AlRuAs (P4/nmm)

This crystal was modelled from MgRuAs (P4/nmm; itself a constructed crystal) by replacing Mg by Al.

How was it computed?
r2SCAN: meta-GGA DFT, gave the structure
HSE06: hybrid DFT, relaxed for itself

Computing times, on virtual CPUs of a shared AMD EPYC server
Method | k-points | One run
r2SCAN | 9×9×6 | 30 s on 1 CPU
r2SCAN+SOC | 9×9×6 | 55 s on 1 CPU
HSE06 | 7×7×5 | 52 s on 2 CPUs
HSEsol | 7×7×5 | 54 s on 2 CPUs
PBEsol+DMFT (w2dynamics) | 10×10×8 | not given
One run is the wall time to compute the 6-atom cell from scratch, at fixed geometry with those k-points, plus any analysis of its bands, orbitals and charges, which differs between methods. DMFT's k-points and times are for primitive cells, which can have fewer atoms, and one run covers its bands and all the iterations of its loop.

The plasma energy is the unscreened one, from the bands' slopes on the Fermi surface, which was sampled on a fine grid of its own, and not on the k-mesh. It is not the plasmon's energy, which is shifted by transitions between bands. Among metals that have been measured, Drude fits to optical data mostly come within 10% of such values for simple and noble metals. They are up to about 40% lower for transition metals and their compounds, and lower still for strongly correlated ones. The mean over directions is a root mean square, and can be far from the value in any one direction: here the values in the basal plane and along c differ by a factor of up to 1.5. The resistivity is only the part that phonons cause in a perfect, ordered crystal, by the Boltzmann equation with harmonic phonons and no thermal expansion. In tests, half of 74 compounds measured 1.1 to 2 times r2SCAN's value, or 1.2 to 2.1 times PBEsol's, in part from their defects. A quarter measured more, carbides often several times as much, and a few about a third less than was computed. The mean over directions is the inverse of the mean conductivity, and is near a polycrystal's value. HSE06 tends to make a metal's bands too wide and its moments too large, so a GGA is often nearer to measurement.

Where are the atoms?
{"space_group": "P4/nmm (No. 129, origin choice 1)", "abc_angstrom": [4.155, 4.155, 5.525], "angles": [90, 90, 90], "sites": [["Al", "2c", 0.5, 0, 0.2736], ["As", "2c", 0, 0.5, 0.2756], ["Ru", "2a", 0, 0, 0]]}

What does the calculation predict?
Method | Formation energy (eV/atom) | Volume per atom (Å³) | Resistivity from phonons at 300 K (mean over directions), in μΩ cm | Drude plasma energy (mean over directions), in eV
r2SCAN | −0.388 | 15.90 | 46.0 | 3.01
HSE06 | −0.533 | 15.67 | n/a | n/a

It has no band gap in r2SCAN. It has none in HSE06 or HSEsol either. Dynamical mean-field theory (PBEsol+DMFT in w2dynamics; U = 4.7 eV and J = 0.62 eV on Ru d; a static U of 2 eV on As p) describes the paramagnet at 600 K. Such results depend on U and J, and some true Mott insulators stay metals. The paramagnet is a Fermi liquid. It has a mass enhancement of 1.1 and no large unscreened d moment.

What is known of its stability?
At 0 K, r2SCAN finds no imaginary vibration in a supercell of 108 atoms.